Relaxed structures from a DFT study of Hf on Al's site at the 1/2⟨110⟩ 60° dislocation in Al (Fm-3m)

They can include metastable forms and reference structures, such as a clean host or a free molecule. Learned potentials proposed many of the starting structures, and made any amorphous part.

The defect in the dipole's cell (Al629Hf), relaxed in PBEsol with the first 423 atoms held:
630
Lattice="43.3893 0 -0.7098 1.2841 27.7781 0.7352 0 0 8.5178" pbc="T T T"
Al 25.912 0.876 -0.267
Al 20.826 1.059 -0.305
Al 42.283 10.453 -0.291
Al 39.009 12.646 -0.262
Al 30.989 0.85 -0.162
Al 27.617 3.15 -0.191
Al 22.583 3.271 -0.233
Al 24.313 5.518 -0.17
Al 40.767 8.048 -0.192
Al 37.442 10.248 -0.186
Al 36.067 0.99 -0.058
Al 32.639 3.179 -0.118
Al 37.671 3.33 -0.068
Al 29.294 5.449 -0.14
Al 34.268 5.519 -0.109
Al 39.254 5.678 -0.104
Al 35.867 7.873 -0.133
Al 41.154 1.187 -0.003
Al 42.734 3.523 -0.03
Al 2.209 8.272 0.344
Al 3.698 10.674 0.251
Al 0.896 5.864 0.652
Al 35.736 26.431 0.666
Al 2.873 1.386 0.794
Al 4.491 3.717 0.83
Al 39.265 24.295 0.781
Al 44.328 24.488 0.819
Al 40.845 26.63 0.753
Al 41.233 19.77 0.943
Al 42.745 22.14 0.854
Al 8.019 1.49 0.991
Al 42.991 15.171 1.014
Al 39.718 17.365 1.043
Al 23.372 0.953 1.127
Al 18.273 1.177 1.109
Al 13.153 1.408 1.09
Al 9.747 3.768 1.118
Al 6.125 5.994 1.135
Al 41.42 12.756 1.096
Al 28.449 0.841 1.194
Al 25.104 3.194 1.203
Al 20.053 3.373 1.179
Al 14.944 3.61 1.175
Al 21.814 5.596 1.242
Al 43.195 8.152 1.166
Al 39.868 10.345 1.187
Al 33.527 0.907 1.316
Al 30.129 3.143 1.265
Al 35.153 3.246 1.332
Al 26.805 5.466 1.262
Al 31.78 5.468 1.298
Al 36.758 5.592 1.316
Al 16.768 5.804 1.251
Al 41.759 5.77 1.322
Al 11.492 6.012 1.274
Al 18.676 8.045 1.302
Al 38.322 7.954 1.264
Al 13.914 8.303 1.338
Al 38.609 1.086 1.392
Al 40.196 3.424 1.367
Al 9.278 8.399 1.398
Al 15.6 10.571 1.396
Al 10.841 10.766 1.463
Al 12.485 13.056 1.479
Al 14.131 15.335 1.505
Al 9.285 15.421 1.545
Al 15.8 17.611 1.541
Al 2.543 26.828 1.519
Al 4.59 8.361 1.597
Al 6.091 10.733 1.584
Al 7.673 13.087 1.55
Al 4.438 15.35 1.617
Al 1.169 17.57 1.647
Al 6.042 17.709 1.586
Al 10.927 17.733 1.557
Al 2.744 19.945 1.594
Al 12.593 20.028 1.586
Al 7.667 20.05 1.58
Al 4.342 22.299 1.57
Al 14.298 22.302 1.631
Al 9.317 22.37 1.6
Al 5.97 24.639 1.578
Al 7.621 26.969 1.622
Al 2.851 12.971 1.67
Al 16.026 24.549 1.694
Al 10.992 24.67 1.651
Al 12.698 26.944 1.728
Al 1.298 10.569 1.763
Al 17.784 26.762 1.766
Al 1.9 3.621 2.147
Al 38.295 26.529 2.14
Al 0.314 1.288 2.159
Al 3.465 5.945 2.217
Al 36.709 24.197 2.152
Al 41.802 24.394 2.223
Al 43.389 26.731 2.198
Al 5.437 1.463 2.298
Al 43.678 19.864 2.326
Al 40.24 22.048 2.268
Al 7.12 3.751 2.441
Al 43.83 12.869 2.449
Al 42.132 17.473 2.403
Al 20.826 1.059 2.534
Al 15.714 1.298 2.523
Al 10.59 1.477 2.476
Al 42.283 10.453 2.548
Al 40.58 15.061 2.495
Al 25.912 0.876 2.572
Al 27.617 3.15 2.649
Al 22.583 3.271 2.606
Al 17.508 3.488 2.596
Al 12.357 3.721 2.583
Al 40.767 8.048 2.648
Al 39.009 12.646 2.577
Al 30.989 0.85 2.677
Al 32.639 3.179 2.722
Al 29.294 5.449 2.7
Al 24.312 5.518 2.669
Al 34.268 5.519 2.73
Al 19.304 5.694 2.663
Al 39.254 5.678 2.736
Al 14.176 5.92 2.684
Al 8.78 6.023 2.666
Al 35.867 7.873 2.706
Al 16.274 8.166 2.736
Al 37.442 10.248 2.653
Al 36.067 0.99 2.781
Al 41.154 1.187 2.837
Al 37.671 3.33 2.771
Al 42.734 3.523 2.809
Al 11.592 8.408 2.785
Al 17.988 10.436 2.791
Al 13.221 10.698 2.846
Al 6.946 8.365 2.88
Al 8.466 10.761 2.934
Al 14.886 12.964 2.875
Al 10.078 13.096 2.929
Al 16.541 15.235 2.907
Al 11.711 15.399 2.942
Al 5.264 13.044 3.023
Al 6.861 15.402 2.995
Al 3.602 17.651 3.031
Al 8.484 17.739 2.988
Al 13.367 17.689 2.969
Al 5.204 20.01 3.003
Al 15.051 19.967 3.008
Al 10.131 20.057 3.002
Al 1.852 22.226 2.984
Al 6.83 22.35 3.002
Al 11.806 22.353 3.037
Al 3.457 24.572 2.968
Al 8.481 24.676 3.034
Al 5.082 26.911 2.983
Al 3.698 10.674 3.091
Al 2.017 15.271 3.087
Al 16.796 22.224 3.058
Al 18.557 24.448 3.121
Al 13.506 24.626 3.097
Al 10.161 26.978 3.105
Al 2.209 8.272 3.184
Al 20.337 26.644 3.191
Al 15.237 26.868 3.173
Al 0.896 5.864 3.491
Al 35.736 26.431 3.505
Al 2.873 1.386 3.633
Al 39.265 24.295 3.62
Al 40.845 26.63 3.592
Al 4.491 3.717 3.669
Al 42.745 22.14 3.694
Al 44.328 24.488 3.658
Al 8.019 1.49 3.83
Al 41.233 19.77 3.782
Al 18.273 1.177 3.948
Al 13.153 1.408 3.929
Al 41.42 12.756 3.935
Al 42.991 15.171 3.853
Al 39.718 17.365 3.882
Al 28.449 0.841 4.033
Al 23.372 0.953 3.966
Al 25.104 3.194 4.042
Al 20.053 3.373 4.018
Al 14.944 3.61 4.014
Al 9.747 3.768 3.958
Al 6.125 5.994 3.974
Al 43.195 8.152 4.005
Al 39.868 10.345 4.027
Al 30.129 3.143 4.105
Al 26.805 5.466 4.102
Al 31.78 5.468 4.137
Al 21.814 5.596 4.082
Al 16.768 5.804 4.09
Al 11.492 6.012 4.114
Al 18.676 8.045 4.142
Al 38.322 7.954 4.104
Al 33.527 0.907 4.155
Al 38.609 1.086 4.231
Al 35.153 3.246 4.171
Al 40.196 3.424 4.206
Al 36.758 5.592 4.155
Al 41.759 5.77 4.161
Al 13.914 8.303 4.177
Al 9.278 8.399 4.238
Al 15.6 10.571 4.235
Al 10.841 10.766 4.302
Al 12.485 13.056 4.318
Al 14.131 15.335 4.344
Al 4.59 8.361 4.436
Al 6.091 10.733 4.423
Al 7.673 13.087 4.389
Al 9.285 15.421 4.384
Al 15.8 17.611 4.38
Al 6.042 17.709 4.425
Al 10.927 17.733 4.397
Al 2.744 19.945 4.433
Al 12.593 20.028 4.425
Al 7.667 20.05 4.419
Al 4.342 22.299 4.409
Al 9.317 22.37 4.44
Al 5.97 24.639 4.417
Al 2.543 26.828 4.358
Al 2.851 12.971 4.509
Al 4.438 15.35 4.456
Al 1.169 17.57 4.487
Al 14.298 22.302 4.47
Al 16.026 24.549 4.533
Al 10.992 24.67 4.49
Al 7.621 26.969 4.461
Al 1.298 10.569 4.602
Al 17.784 26.762 4.605
Al 12.698 26.944 4.567
Al 0.314 1.288 4.998
Al 1.9 3.621 4.986
Al 36.709 24.197 4.991
Al 38.295 26.529 4.98
Al 43.389 26.731 5.037
Al 5.437 1.463 5.137
Al 3.465 5.945 5.056
Al 40.24 22.048 5.107
Al 41.802 24.394 5.062
Al 42.132 17.473 5.243
Al 43.678 19.864 5.165
Al 10.59 1.477 5.316
Al 7.12 3.751 5.281
Al 43.83 12.869 5.289
Al 40.58 15.061 5.334
Al 25.912 0.876 5.411
Al 20.826 1.059 5.374
Al 15.714 1.298 5.362
Al 22.583 3.271 5.445
Al 17.508 3.488 5.436
Al 12.357 3.721 5.422
Al 42.283 10.453 5.387
Al 39.009 12.646 5.417
Al 30.989 0.85 5.516
Al 27.617 3.15 5.488
Al 29.294 5.449 5.539
Al 24.312 5.518 5.508
Al 19.304 5.694 5.502
Al 14.176 5.92 5.523
Al 8.78 6.023 5.506
Al 35.867 7.873 5.545
Al 40.767 8.048 5.487
Al 37.442 10.248 5.493
Al 36.067 0.99 5.62
Al 32.639 3.179 5.561
Al 37.671 3.33 5.61
Al 42.734 3.523 5.648
Al 34.268 5.519 5.57
Al 39.254 5.678 5.575
Al 16.274 8.166 5.576
Al 11.592 8.408 5.624
Al 17.988 10.436 5.63
Al 41.154 1.187 5.676
Al 6.946 8.365 5.72
Al 13.221 10.698 5.685
Al 14.886 12.964 5.714
Al 16.541 15.235 5.746
Al 8.466 10.761 5.773
Al 10.078 13.096 5.768
Al 6.861 15.402 5.835
Al 11.711 15.399 5.781
Al 8.484 17.739 5.827
Al 13.367 17.689 5.809
Al 5.204 20.01 5.842
Al 15.051 19.967 5.847
Al 10.131 20.057 5.841
Al 1.852 22.226 5.823
Al 6.83 22.35 5.841
Al 3.457 24.572 5.807
Al 5.082 26.911 5.823
Al 3.698 10.674 5.93
Al 5.264 13.044 5.863
Al 2.017 15.271 5.926
Al 3.602 17.651 5.871
Al 16.796 22.224 5.897
Al 11.806 22.353 5.877
Al 13.506 24.626 5.936
Al 8.481 24.676 5.873
Al 10.161 26.978 5.945
Al 2.209 8.272 6.023
Al 18.557 24.448 5.96
Al 20.337 26.644 6.031
Al 15.237 26.868 6.012
Al 0.896 5.864 6.33
Al 35.736 26.431 6.344
Al 40.845 26.63 6.432
Al 2.873 1.386 6.472
Al 4.491 3.717 6.508
Al 42.745 22.14 6.533
Al 39.265 24.295 6.459
Al 44.328 24.488 6.497
Al 41.233 19.77 6.622
Al 8.019 1.49 6.669
Al 42.991 15.171 6.692
Al 39.718 17.365 6.722
Al 23.372 0.953 6.806
Al 18.273 1.177 6.787
Al 13.153 1.408 6.769
Al 9.747 3.768 6.797
Al 6.125 5.994 6.814
Al 43.195 8.152 6.845
Al 41.42 12.756 6.775
Al 28.449 0.841 6.873
Al 30.129 3.143 6.944
Al 25.104 3.194 6.882
Al 20.053 3.373 6.858
Al 14.944 3.61 6.853
Al 26.805 5.466 6.941
Al 21.814 5.596 6.921
Al 16.768 5.804 6.929
Al 38.322 7.954 6.943
Al 39.868 10.345 6.866
Al 33.527 0.907 6.995
Al 35.153 3.246 7.01
Al 40.196 3.424 7.046
Al 31.78 5.468 6.976
Al 36.758 5.592 6.995
Al 41.759 5.77 7
Al 11.493 6.012 6.953
Al 18.676 8.045 6.981
Al 13.914 8.303 7.016
Al 38.609 1.086 7.071
Al 9.278 8.399 7.077
Al 15.6 10.571 7.074
Al 10.841 10.766 7.142
Al 7.673 13.087 7.228
Al 12.485 13.056 7.157
Al 14.131 15.335 7.183
Al 9.285 15.421 7.223
Al 15.8 17.611 7.219
Al 10.927 17.733 7.236
Al 4.342 22.299 7.248
Al 2.543 26.828 7.197
Al 4.59 8.361 7.275
Al 6.091 10.733 7.262
Al 2.851 12.971 7.348
Al 4.438 15.35 7.295
Al 1.169 17.57 7.326
Al 6.042 17.709 7.265
Al 2.744 19.945 7.273
Al 12.593 20.028 7.264
Al 7.667 20.05 7.258
Al 14.298 22.302 7.31
Al 9.317 22.37 7.279
Al 5.97 24.639 7.256
Al 10.992 24.67 7.33
Al 7.621 26.969 7.301
Al 1.298 10.569 7.442
Al 16.026 24.549 7.372
Al 17.784 26.762 7.445
Al 12.698 26.944 7.406
Al 0.314 1.288 7.838
Al 1.9 3.621 7.826
Al 36.709 24.197 7.831
Al 38.295 26.529 7.819
Al 3.465 5.945 7.895
Al 40.24 22.048 7.947
Al 41.802 24.394 7.901
Al 43.389 26.731 7.876
Al 5.437 1.463 7.977
Al 43.678 19.864 8.005
Al 7.12 3.751 8.12
Al 43.83 12.869 8.128
Al 42.132 17.473 8.082
Al 15.714 1.298 8.202
Al 10.59 1.477 8.155
Al 40.58 15.061 8.174
Al 17.508 3.488 8.275
Al 12.357 3.721 8.262
Al 19.304 5.694 8.341
Al 8.78 6.023 8.345
Al 14.176 5.92 8.362
Al 16.274 8.166 8.415
Al 11.592 8.408 8.464
Al 17.988 10.436 8.47
Al 13.221 10.698 8.524
Al 6.946 8.365 8.559
Al 8.466 10.761 8.613
Al 14.886 12.964 8.553
Al 10.078 13.096 8.607
Al 16.541 15.235 8.586
Al 11.711 15.399 8.621
Al 13.367 17.689 8.648
Al 3.457 24.572 8.647
Al 5.264 13.044 8.702
Al 6.861 15.402 8.674
Al 3.602 17.651 8.71
Al 8.484 17.739 8.667
Al 5.204 20.01 8.681
Al 15.051 19.967 8.687
Al 10.131 20.057 8.68
Al 1.852 22.226 8.663
Al 16.796 22.224 8.737
Al 6.83 22.35 8.681
Al 11.806 22.353 8.716
Al 8.481 24.676 8.713
Al 5.082 26.911 8.662
Al 2.017 15.271 8.766
Al 18.557 24.448 8.8
Al 13.506 24.626 8.776
Al 10.161 26.978 8.784
Al 20.337 26.644 8.87
Al 15.237 26.868 8.852
Al 34.191 12.453 -0.154
Al 26.022 7.792 -0.125
Al 30.944 7.767 -0.118
Al 21.109 7.94 -0.124
Al 27.688 10.104 -0.095
Al 32.574 10.102 -0.122
Al 22.811 10.208 -0.078
Al 29.34 12.409 -0.081
Al 30.967 14.713 -0.086
Al 24.481 12.484 -0.044
Al 26.126 14.779 -0.019
Al 29.382 19.43 0.067
Al 24.686 19.538 0.127
Al 27.052 21.827 0.192
Al 32.472 21.827 0.295
Al 28.844 24.039 0.336
Al 23.65 24.222 0.284
Al 25.455 26.414 0.37
Al 30.582 26.327 0.463
Al 34.116 24.098 0.625
Al 37.709 21.954 0.805
Al 38.175 14.946 1.143
Al 36.411 19.541 1.129
Al 36.601 12.539 1.217
Al 34.927 17.136 1.221
Al 28.481 7.763 1.297
Al 33.406 7.806 1.299
Al 23.562 7.853 1.293
Al 25.248 10.131 1.329
Al 30.126 10.081 1.314
Al 35.013 10.161 1.272
Al 31.769 12.403 1.308
Al 33.37 14.754 1.284
Al 20.39 10.315 1.355
Al 26.903 12.436 1.362
Al 22.069 12.586 1.389
Al 17.278 12.839 1.432
Al 28.549 14.726 1.381
Al 23.727 14.859 1.427
Al 30.202 17.054 1.387
Al 31.699 19.46 1.427
Al 18.941 15.114 1.467
Al 25.374 17.127 1.464
Al 20.624 17.389 1.509
Al 27.027 19.435 1.522
Al 22.326 19.668 1.569
Al 17.5 19.88 1.586
Al 29.8 21.787 1.615
Al 24.401 21.917 1.625
Al 19.299 22.13 1.637
Al 26.236 24.107 1.717
Al 21.093 24.337 1.703
Al 31.474 24.067 1.839
Al 28.015 26.343 1.821
Al 22.894 26.527 1.777
Al 33.166 26.351 1.998
Al 35.133 21.872 2.07
Al 38.812 19.667 2.43
Al 37.324 17.245 2.543
Al 35.771 14.84 2.638
Al 26.02 7.79 2.714
Al 30.944 7.768 2.72
Al 21.109 7.939 2.716
Al 27.687 10.086 2.741
Al 32.569 10.103 2.718
Al 34.183 12.457 2.688
Al 32.544 17.077 2.728
Al 34.04 19.451 2.721
Al 22.81 10.206 2.758
Al 29.332 12.394 2.757
Al 24.473 12.472 2.794
Al 19.671 12.711 2.83
Al 26.12 14.748 2.825
Al 30.949 14.723 2.761
Al 27.783 17.05 2.845
Al 21.331 14.986 2.865
Al 23.007 17.259 2.91
Al 18.217 17.508 2.947
Al 29.368 19.428 2.923
Al 24.705 19.523 2.955
Al 19.931 19.777 2.997
Al 27.094 21.817 3.035
Al 32.472 21.825 3.129
Al 21.833 22.023 3.052
Al 23.657 24.219 3.124
Al 28.851 24.055 3.173
Al 25.453 26.42 3.208
Al 30.586 26.329 3.302
Al 34.114 24.098 3.466
Al 37.712 21.957 3.643
Al 38.177 14.947 3.984
Al 36.418 19.545 3.969
Al 28.479 7.763 4.14
Al 33.408 7.804 4.137
Al 23.561 7.854 4.133
Al 35.009 10.163 4.11
Al 31.753 12.409 4.148
Al 36.597 12.543 4.055
Al 33.358 14.767 4.121
Al 34.935 17.137 4.058
Al 25.244 10.126 4.171
Al 30.128 10.076 4.153
Al 20.392 10.315 4.193
Al 26.896 12.404 4.199
Al 22.065 12.583 4.233
Al 28.523 14.726 4.22
Al 30.156 17.068 4.218
Al 17.28 12.837 4.272
Al 23.713 14.843 4.262
Al 18.937 15.112 4.308
Al 25.399 17.101 4.284
Al 20.617 17.387 4.348
Al 27.039 19.403 4.346
Al 31.702 19.459 4.268
Al 22.338 19.657 4.402
Al 17.497 19.881 4.426
Al 29.819 21.799 4.454
Al 24.432 21.909 4.453
Al 19.302 22.127 4.476
Al 21.098 24.336 4.541
Al 26.241 24.118 4.554
Al 22.892 26.529 4.617
Al 31.477 24.068 4.679
Al 28.019 26.349 4.66
Al 33.171 26.354 4.839
Al 35.14 21.872 4.912
Al 38.812 19.665 5.27
Al 37.324 17.244 5.383
Al 34.18 12.459 5.525
Al 35.77 14.84 5.476
Al 26.02 7.79 5.555
Al 30.943 7.766 5.562
Al 21.11 7.939 5.553
Al 27.686 10.084 5.586
Al 32.57 10.103 5.555
Al 22.81 10.207 5.603
Al 29.332 12.393 5.594
Al 24.472 12.472 5.633
Al 30.945 14.726 5.599
Al 32.544 17.074 5.552
Al 34.041 19.451 5.56
Al 19.672 12.71 5.674
Al 26.116 14.746 5.651
Al 21.332 14.986 5.708
Al 27.771 17.055 5.675
Al 23.009 17.259 5.739
Al 29.358 19.417 5.738
Al 18.217 17.509 5.787
Al 24.698 19.53 5.79
Al 19.933 19.779 5.835
Al 27.095 21.822 5.857
Al 21.829 22.026 5.886
Al 32.459 21.819 5.972
Al 28.848 24.052 6.015
Al 23.656 24.219 5.961
Al 25.453 26.421 6.05
Al 30.587 26.33 6.143
Al 34.111 24.096 6.305
Al 37.711 21.954 6.484
Al 38.175 14.946 6.822
Al 36.414 19.542 6.808
Al 35.012 10.161 6.949
Al 36.6 12.54 6.894
Al 34.929 17.135 6.896
Al 28.481 7.762 6.979
Al 33.407 7.805 6.977
Al 23.563 7.853 6.971
Al 25.248 10.13 7.015
Al 30.127 10.078 6.994
Al 20.391 10.315 7.032
Al 26.902 12.434 7.037
Al 31.767 12.402 6.984
Al 33.369 14.757 6.955
Al 30.191 17.054 7.041
Al 22.069 12.585 7.076
Al 17.278 12.839 7.112
Al 28.542 14.73 7.055
Al 23.728 14.857 7.098
Al 18.94 15.115 7.148
Al 25.37 17.14 7.114
Al 31.694 19.45 7.104
Al 20.625 17.389 7.185
Al 27.014 19.463 7.18
Al 22.327 19.674 7.24
Al 17.501 19.88 7.265
Al 29.781 21.779 7.292
Al 24.406 21.912 7.291
Al 19.298 22.132 7.315
Al 26.238 24.105 7.389
Al 21.093 24.338 7.38
Al 31.468 24.061 7.517
Al 28.016 26.339 7.502
Al 22.892 26.527 7.456
Al 35.138 21.872 7.748
Al 33.165 26.35 7.677
Al 38.81 19.667 8.11
Al 37.322 17.245 8.221
Al 35.773 14.837 8.314
Al 32.554 17.064 8.397
Al 34.038 19.453 8.395
Al 19.672 12.712 8.511
Al 21.339 14.988 8.545
Hf 27.792 17.104 8.518
Al 23.004 17.273 8.584
Al 18.22 17.508 8.626
Al 19.929 19.782 8.675
Al 21.826 22.027 8.73
